Relaxed structures: I41md NbAs(001) on P21212 Pd7Se4(010)

6 cells of NbAs(001) on 2 of Pd7Se4(010), with [010] along [100]; the film is strained by +2.6% and +1.2% in the plane and −1.7% along its normal. The learned potential PET-MAD placed the film on the substrate, for up to three pairs of terminations. DFT then relaxed up to 6 Å on each side of the interface, with the rest of the substrate held and the rest of the film rigid, and the same atoms of each slab alone.

The interface (24 As, 24 Nb, 42 Pd and 24 Se atoms), relaxed in r2SCAN+rVV10:
114
Lattice="0 6.9878 0 -10.6299 0 0 0 0 38.4" pbc="T T F"
Se -9.557 2.273 6.561
Se -4.242 2.273 6.561
Pd -7.953 4.08 6.909
Pd -2.638 4.08 6.909
Se -6.287 5.826 7.166
Se -0.972 5.826 7.166
Pd -7.973 0.608 7.3
Pd -2.658 0.608 7.3
Pd -6.066 2.535 8.123
Pd -0.751 2.535 8.123
Pd -9.896 4.812 8.619
Pd -4.581 4.812 8.619
Se -7.937 3.479 9.428
Se -2.622 3.479 9.428
Se -8.909 6.947 9.48
Se -3.594 6.947 9.48
Pd -6.268 6.966 9.49
Pd -0.953 6.966 9.49
Pd -9.81 2.156 10.334
Pd -4.495 2.156 10.334
Pd -6.178 4.384 10.823
Pd -0.863 4.384 10.823
Se -6.292 1.223 11.726
Se -0.977 1.223 11.726
Pd -7.938 6.382 11.787
Pd -2.623 6.382 11.787
Pd -8.007 2.888 12.28
Pd -2.692 2.888 12.28
Se -9.652 4.716 12.341
Se -4.338 4.716 12.341
Pd -9.768 0.884 13.243
Pd -4.454 0.884 13.243
Pd -6.107 5.668 13.755
Pd -0.792 5.668 13.755
Se -7.975 0 14.608
Se -2.66 0 14.608
Pd -9.691 3.494 14.608
Se -7.065 3.494 14.608
Pd -4.376 3.494 14.608
Se -1.75 3.494 14.608
Pd -6.107 1.32 15.461
Pd -0.792 1.32 15.461
Pd -4.464 6.112 15.922
Pd -9.75 6.085 16.012
Se -4.3 2.269 16.841
Pd -2.619 4.2 16.765
Se -9.763 2.329 16.941
Pd -8.094 4.098 16.981
Se -6.415 5.807 17.326
Pd -8.039 0.716 17.434
Pd -2.542 0.551 17.464
Se -0.847 5.696 17.66
Pd -6.177 2.583 18.405
Pd -1.05 2.773 18.371
Pd -4.534 4.722 18.514
Pd -9.762 4.66 19.286
Pd -6.306 0.032 19.581
Se -3.749 6.873 19.657
Se -2.892 3.45 19.86
Pd -9.792 1.99 20.088
Se -7.703 3.429 20.08
Se -8.713 6.76 20.226
Pd -1.766 1.26 20.708
Pd -4.81 1.932 20.777
Pd -1.345 5.251 20.784
Pd -5.525 4.854 20.925
Nb -10.461 3.291 22.288
Nb -3.459 6.632 22.301
Nb -10.332 6.933 22.275
Nb -3.312 3.559 22.428
Nb -6.897 6.928 22.354
Nb -6.875 3.206 22.493
As -1.607 1.606 23.222
As -8.655 5.061 23.234
As -8.662 1.602 23.336
As -5.046 1.571 23.291
As -1.485 5.191 23.298
As -5.212 5.09 23.39
Nb -10.45 1.594 25.212
Nb -3.317 1.596 25.202
Nb -10.403 5.104 25.215
Nb -3.331 5.096 25.238
Nb -6.888 1.592 25.257
Nb -6.932 5.084 25.258
As -8.678 3.33 26.182
As -5.104 3.342 26.174
As -1.566 3.35 26.163
As -8.669 6.847 26.181
As -5.109 6.837 26.177
As -1.569 6.836 26.17
Nb -8.664 1.597 28.128
Nb -5.12 1.597 28.128
Nb -1.577 1.597 28.128
Nb -8.664 5.09 28.128
Nb -5.12 5.09 28.128
Nb -1.577 5.09 28.128
As -10.435 3.342 29.068
As -6.892 3.342 29.068
As -3.349 3.342 29.068
As -10.435 6.836 29.068
As -6.892 6.836 29.068
As -3.349 6.836 29.068
Nb -8.661 3.34 31.05
Nb -5.118 3.34 31.05
Nb -1.575 3.34 31.05
Nb -8.661 6.834 31.05
Nb -5.118 6.834 31.05
Nb -1.575 6.834 31.05
As -10.435 1.592 31.958
As -6.892 1.592 31.958
As -3.349 1.592 31.958
As -10.435 5.086 31.958
As -6.892 5.086 31.958
As -3.349 5.086 31.958

The strained slab of I41md NbAs(001) alone (24 As and 24 Nb atoms), relaxed in r2SCAN+rVV10:
48
Lattice="0 6.9878 0 -10.6299 0 0 0 0 22.4" pbc="T T F"
Nb -10.442 3.317 6.473
Nb -6.899 3.317 6.475
Nb -3.355 3.318 6.472
Nb -10.442 6.811 6.473
Nb -6.899 6.811 6.475
Nb -3.355 6.811 6.472
As -8.671 1.57 6.941
As -5.126 1.57 6.94
As -1.584 1.57 6.942
As -8.671 5.064 6.942
As -5.126 5.064 6.944
As -1.584 5.064 6.946
Nb -10.442 1.567 9.003
Nb -6.898 1.567 9.002
Nb -3.355 1.567 9.003
Nb -10.442 5.061 9.004
Nb -6.899 5.061 9.003
Nb -3.355 5.061 9.004
As -8.671 3.314 9.967
As -5.127 3.314 9.968
As -1.584 3.314 9.968
As -8.67 6.809 9.967
As -5.127 6.809 9.968
As -1.584 6.809 9.968
Nb -8.67 1.568 11.935
Nb -5.127 1.568 11.935
Nb -1.584 1.568 11.935
Nb -8.67 5.061 11.935
Nb -5.127 5.061 11.935
Nb -1.584 5.061 11.935
As -10.442 3.313 12.875
As -6.899 3.313 12.875
As -3.355 3.313 12.875
As -10.442 6.807 12.875
As -6.899 6.807 12.875
As -3.355 6.807 12.875
Nb -8.668 3.311 14.857
Nb -5.125 3.311 14.857
Nb -1.581 3.311 14.857
Nb -8.668 6.805 14.857
Nb -5.125 6.805 14.857
Nb -1.581 6.805 14.857
As -10.442 1.563 15.765
As -6.899 1.563 15.765
As -3.356 1.563 15.765
As -10.442 5.057 15.765
As -6.899 5.057 15.765
As -3.356 5.057 15.765

The interface (24 As, 24 Nb, 42 Pd and 24 Se atoms), relaxed in r2SCAN+rVV10:
114
Lattice="0 6.9878 0 -10.6299 0 0 0 0 40.32" pbc="T T F"
Pd -10.037 1.115 7.339
Pd -4.722 1.115 7.339
Pd -6.101 5.773 7.789
Pd -0.786 5.773 7.789
Se -8.072 0.121 8.161
Se -2.757 0.121 8.161
Se -7.178 3.69 8.415
Se -1.863 3.69 8.415
Pd -9.871 3.623 8.611
Pd -4.556 3.623 8.611
Pd -6.389 1.47 9.364
Pd -1.075 1.47 9.364
Pd -9.697 6.243 9.766
Pd -4.382 6.243 9.766
Se -9.689 2.231 10.707
Se -4.375 2.231 10.707
Pd -7.97 4.105 10.755
Pd -2.655 4.105 10.755
Se -6.245 5.811 11.301
Se -0.93 5.811 11.301
Pd -7.964 0.619 11.361
Pd -2.649 0.619 11.361
Pd -6.166 2.591 12.248
Pd -0.851 2.591 12.248
Pd -9.838 4.814 12.73
Pd -4.523 4.814 12.73
Se -8.88 0 13.583
Pd -6.254 0 13.583
Se -3.565 0 13.583
Pd -0.939 0 13.583
Se -7.97 3.494 13.583
Se -2.655 3.494 13.583
Pd -9.838 2.174 14.436
Pd -4.523 2.174 14.436
Pd -6.176 4.378 14.948
Pd -0.861 4.378 14.948
Se -6.292 1.223 15.85
Se -0.977 1.223 15.85
Pd -7.938 6.382 15.911
Pd -2.623 6.382 15.911
Pd -8.007 2.888 16.404
Pd -2.692 2.888 16.404
Se -9.652 4.716 16.465
Se -4.338 4.716 16.465
Pd -9.758 0.904 17.342
Pd -4.477 0.894 17.398
Pd -6.132 5.633 17.839
Pd -0.759 5.676 17.906
Se -7.993 0.006 18.686
Se -2.604 0.085 18.668
Se -7.005 3.402 18.655
Pd -4.428 3.428 18.721
Se -1.805 3.523 18.717
Pd -9.561 3.585 18.808
Pd -0.728 1.434 19.51
Pd -6.186 1.274 19.765
Pd -4.351 5.962 19.898
Pd -9.744 6.156 20.123
Se -9.716 2.469 21.038
Pd -2.715 4.078 21.16
Se -6.319 5.929 21.231
Pd -2.753 0.73 21.326
Se -4.557 2.435 21.323
Se -1.091 5.874 21.495
Pd -8.197 4.365 21.707
Pd -8.086 0.73 21.791
Nb -2.815 5.9 23.447
Nb -2.919 2.447 23.464
Nb -9.881 2.453 23.517
Nb -6.409 2.463 23.489
Nb -9.925 5.923 23.534
Nb -6.48 5.902 23.65
As -8.18 0.719 24.436
As -4.643 0.669 24.365
As -1.08 0.727 24.365
As -1.081 4.149 24.389
As -4.635 4.208 24.383
As -8.185 4.163 24.454
Nb -9.963 0.687 26.347
Nb -6.393 0.706 26.346
Nb -2.86 0.695 26.323
Nb -2.859 4.183 26.336
Nb -9.965 4.189 26.356
Nb -6.389 4.174 26.365
As -8.184 2.438 27.294
As -4.621 2.436 27.285
As -1.098 2.436 27.287
As -8.173 5.934 27.288
As -4.624 5.936 27.284
As -1.099 5.935 27.283
Nb -8.179 0.692 29.239
Nb -4.636 0.692 29.239
Nb -1.092 0.692 29.239
Nb -8.179 4.186 29.239
Nb -4.636 4.186 29.239
Nb -1.092 4.186 29.239
As -9.951 2.437 30.179
As -6.407 2.437 30.179
As -2.864 2.437 30.179
As -9.951 5.931 30.179
As -6.407 5.931 30.179
As -2.864 5.931 30.179
Nb -8.177 2.435 32.161
Nb -4.633 2.435 32.161
Nb -1.09 2.435 32.161
Nb -8.177 5.929 32.161
Nb -4.633 5.929 32.161
Nb -1.09 5.929 32.161
As -9.951 0.687 33.069
As -6.407 0.687 33.069
As -2.864 0.687 33.069
As -9.951 4.181 33.069
As -6.407 4.181 33.069
As -2.864 4.181 33.069
